Relaxed surfaces of CdZn2Se2Te (Cc)

Miller indices refer to the conventional cell with roughly a = 12.6 Å, b = 7.3 Å, c = 8.0 Å, beta = 121.5°. A slab's termination, or an adsorbate's site, needn't be the most stable one. Unless it was free, the lattice is the bulk crystal's, which may come from another functional.

A (33-1) slab (10 Cd, 20 Se, 10 Te and 20 Zn atoms), relaxed in r2SCAN+rVV10 with the first 12 atoms held:
60
Lattice="7.2516 0 0 -0.0005 20.5885 0 0 0 23.0647" pbc="T T F"
Te 5.638 7.734 11.394
Zn 5.636 10.35 11.409
Se 3.359 11.257 11.391
Zn 3.366 13.726 11.412
Se 5.864 0.89 11.531
Cd 5.842 3.547 11.522
Te 3.133 4.302 11.545
Zn 3.145 6.919 11.536
Cd 3.346 0.115 11.659
Se 5.616 14.689 11.667
Zn 5.637 17.158 11.662
Se 3.363 18.047 11.674
Te 5.776 14.543 6.981
Se 6.01 7.62 7.147
Te 2.999 11.065 7.126
Se 3.288 18.118 7.101
Se 3.274 4.234 7.288
Se 5.747 0.948 7.375
Zn 5.242 16.935 7.695
Cd 5.441 10.028 7.839
Zn 3.61 13.452 7.802
Zn 3.758 20.332 7.803
Zn 5.294 3.207 7.979
Cd 3.763 6.667 7.976
Zn 2.058 3.522 9.244
Zn 6.98 6.893 9.235
Te 2.004 0.889 9.322
Se 6.987 4.389 9.274
Zn 6.751 0.075 9.396
Se 2.241 14.587 9.416
Cd 2.269 17.267 9.375
Te 6.799 18.025 9.449
Zn 2.072 10.332 9.469
Cd 6.911 13.867 9.461
Se 2.007 7.827 9.556
Se 7.004 11.189 9.578
Te 2.009 14.619 13.493
Se 6.968 18.128 13.486
Zn 6.899 0.028 13.595
Se 2.205 7.728 13.636
Zn 2.044 17.272 13.615
Cd 2.212 10.412 13.665
Te 6.741 11.18 13.658
Zn 6.744 13.843 13.715
Se 1.964 0.957 13.757
Zn 2.068 3.433 13.82
Se 7.005 4.283 13.781
Cd 6.928 6.951 13.795
Zn 5.317 3.228 15.128
Zn 3.725 6.58 15.116
Cd 5.357 16.992 15.225
Zn 3.488 20.405 15.222
Zn 5.172 9.932 15.325
Cd 3.75 13.432 15.325
Se 3.296 4.32 15.715
Te 5.76 0.812 15.828
Se 5.977 14.583 15.883
Se 5.644 7.698 15.951
Se 3.197 11.022 16.021
Te 2.929 18.029 15.963

A (010) slab (6 Cd, 12 Se, 6 Te and 12 Zn atoms), relaxed in r2SCAN+rVV10:
36
Lattice="8.0354 0 0 1.5133 10.7094 0 0 0 23.0568" pbc="T T F"
Te 7.62 2.327 6.899
Se 3.301 9.178 6.941
Se 5.588 5.858 7.259
Zn 1.543 3.586 7.837
Cd 5.308 10.443 7.813
Zn 7.493 6.973 8.031
Zn 3.822 7.214 8.248
Cd 0.26 0.051 8.396
Zn 6.031 3.764 8.405
Se 1.607 5.917 8.407
Te 3.715 2.399 8.601
Se 7.516 9.31 8.608
Se 6.767 3.93 10.762
Te 4.439 7.751 10.781
Zn 6.687 9.112 10.922
Se 0.882 0.545 10.986
Cd 0.981 5.345 10.965
Zn 3.015 1.812 11.112
Zn 7.033 1.812 11.945
Se 4.9 0.545 12.071
Cd 4.998 5.345 12.092
Zn 2.67 9.112 12.135
Se 2.749 3.93 12.295
Te 8.457 7.751 12.276
Se 3.499 9.31 14.449
Te 7.733 2.399 14.456
Se 5.625 5.917 14.649
Cd 4.278 0.051 14.661
Zn 2.013 3.764 14.652
Zn 7.84 7.214 14.809
Zn 3.475 6.973 15.025
Zn 5.56 3.586 15.22
Cd 9.326 10.443 15.243
Se 1.571 5.858 15.798
Se 7.319 9.178 16.116
Te 3.603 2.327 16.158

A (30-1) slab (10 Cd, 20 Se, 10 Te and 20 Zn atoms), relaxed in r2SCAN+rVV10 with the first 12 atoms held:
60
Lattice="7.2881 0 0 0 20.5885 0 0 0 23.0036" pbc="T T F"
Zn 4.325 6.807 11.375
Te 4.338 9.424 11.37
Zn 6.607 17.101 11.375
Te 6.594 19.718 11.37
Zn 4.106 0 11.504
Se 4.092 2.469 11.488
Zn 6.826 10.294 11.504
Se 6.84 12.763 11.488
Cd 6.602 3.316 11.611
Se 6.598 5.973 11.634
Cd 4.33 13.611 11.611
Se 4.334 16.267 11.634
Te 6.756 6.1 6.971
Te 4.176 16.395 6.971
Se 4.007 9.325 7.206
Se 6.925 19.619 7.206
Se 4.21 2.644 7.283
Se 6.722 12.938 7.283
Zn 6.262 3.719 7.732
Zn 4.67 14.013 7.732
Zn 4.567 7.107 7.838
Zn 6.365 17.401 7.838
Cd 4.753 0.211 7.938
Cd 6.18 10.505 7.938
Zn 2.984 10.195 9.217
Zn 0.66 20.489 9.217
Te 0.697 2.552 9.273
Te 2.947 12.846 9.273
Zn 3.221 3.404 9.359
Se 3.185 5.895 9.401
Cd 0.629 6.74 9.442
Zn 0.423 13.698 9.359
Se 0.459 16.19 9.401
Cd 3.015 17.034 9.442
Se 0.681 9.421 9.532
Se 2.963 19.715 9.532
Te 2.922 5.973 13.432
Te 0.722 16.267 13.432
Zn 3.025 3.338 13.55
Zn 0.619 13.632 13.55
Zn 0.429 6.85 13.648
Se 0.445 9.351 13.605
Zn 3.215 17.144 13.648
Se 3.199 19.646 13.605
Se 0.697 2.548 13.718
Se 2.947 12.842 13.718
Cd 2.997 10.166 13.772
Cd 0.647 20.46 13.772
Zn 4.732 0.184 15.116
Zn 6.432 3.739 15.122
Zn 6.2 10.478 15.116
Zn 4.5 14.033 15.122
Cd 4.679 7.084 15.258
Cd 6.254 17.378 15.258
Te 4.22 2.61 15.756
Se 6.931 5.965 15.764
Te 6.713 12.904 15.756
Se 4.001 16.259 15.764
Se 4.229 9.5 15.989
Se 6.703 19.795 15.989

A (31-1) slab (6 Cd, 12 Se, 6 Te and 12 Zn atoms), relaxed in r2SCAN+rVV10 with the first 12 atoms held:
36
Lattice="8.0465 0 0 -1.4671 10.7485 0 0 0 23.0061" pbc="T T F"
Zn 2.422 3.956 10.838
Se 0.314 5.241 10.816
Zn 4.795 7.726 10.834
Te 2.571 9.105 10.836
Cd 0.401 0.434 11.041
Se 6.177 1.814 11.063
Zn 6.562 4.041 11.97
Te 4.326 5.399 11.958
Zn 4.387 0.594 12.19
Se 2.292 1.901 12.183
Cd 0.696 7.489 12.171
Se 6.469 8.863 12.189
Te 7.111 3.83 6.987
Se 3.531 10.639 7.07
Se 1.274 7.254 7.214
Zn 1.06 2.559 7.808
Zn 5.425 9.542 7.853
Cd 3.341 6.024 8.008
Te 1.072 0.023 8.313
Zn 1.891 9.332 8.286
Cd 5.501 2.068 8.478
Se 3.148 3.476 8.544
Zn -0.291 5.894 8.484
Se 5.584 7.25 8.557
Se 3.59 10.617 14.45
Zn 1.618 2.303 14.546
Te 7.399 3.764 14.47
Zn 5.798 9.327 14.526
Cd 3.72 5.765 14.711
Se 1.408 7.23 14.72
Zn 1.483 9.606 15.055
Cd 5.123 2.374 15.19
Zn -0.737 6.261 15.182
Te 0.918 0.121 15.819
Se 5.41 7.373 15.922
Se 3.063 3.586 16.008
